Relaxed structures: La4AgO7

In La4AgO7, every O atom was replaced by S or Se. Each began in the structure of La4AgO7, and the atoms and the lattice relaxed within its symmetry.

La4AgO7 (C2/m), unstable to distortion according to a learned potential, relaxed in PBEsol (VASP):
{"group": "C2/m", "cell": {"a": 13.228, "b": 4.14, "c": 9.273, "beta": 133.57}, "sites": [["Ag", "2a", 0, 0, 0], ["La", "4i", 0.0841, 0.5, 0.3879], ["La", "4i", 0.2499, 0, 0.841], ["O", "2b", 0, 0.5, 0], ["O", "4i", 0.09, 0, 0.8834], ["O", "4i", 0.1355, 0.5, 0.6941], ["O", "4i", 0.2025, 0, 0.5515]]}

La4AgS7 (C2/m), unstable to distortion according to a learned potential, relaxed in PBEsol (VASP):
{"group": "C2/m", "cell": {"a": 15.002, "b": 4.84, "c": 10.42, "beta": 130.14}, "sites": [["Ag", "2a", 0, 0, 0], ["La", "4i", 0.0866, 0.5, 0.7817], ["La", "4i", 0.2278, 0.5, 0.3342], ["S", "2b", 0, 0.5, 0], ["S", "4i", 0.0761, 0, 0.2843], ["S", "4i", 0.1397, 0.5, 0.5577], ["S", "4i", 0.2112, 0, 0.8616]]}

La4AgSe7 (C2/m), unstable to distortion according to a learned potential, relaxed in PBEsol (VASP):
{"group": "C2/m", "cell": {"a": 15.46, "b": 5.065, "c": 10.723, "beta": 128.71}, "sites": [["Ag", "2a", 0, 0, 0], ["La", "4i", 0.0879, 0.5, 0.7827], ["La", "4i", 0.2217, 0.5, 0.3319], ["Se", "2b", 0, 0.5, 0], ["Se", "4i", 0.0738, 0, 0.2858], ["Se", "4i", 0.1409, 0.5, 0.5537], ["Se", "4i", 0.212, 0, 0.8636]]}
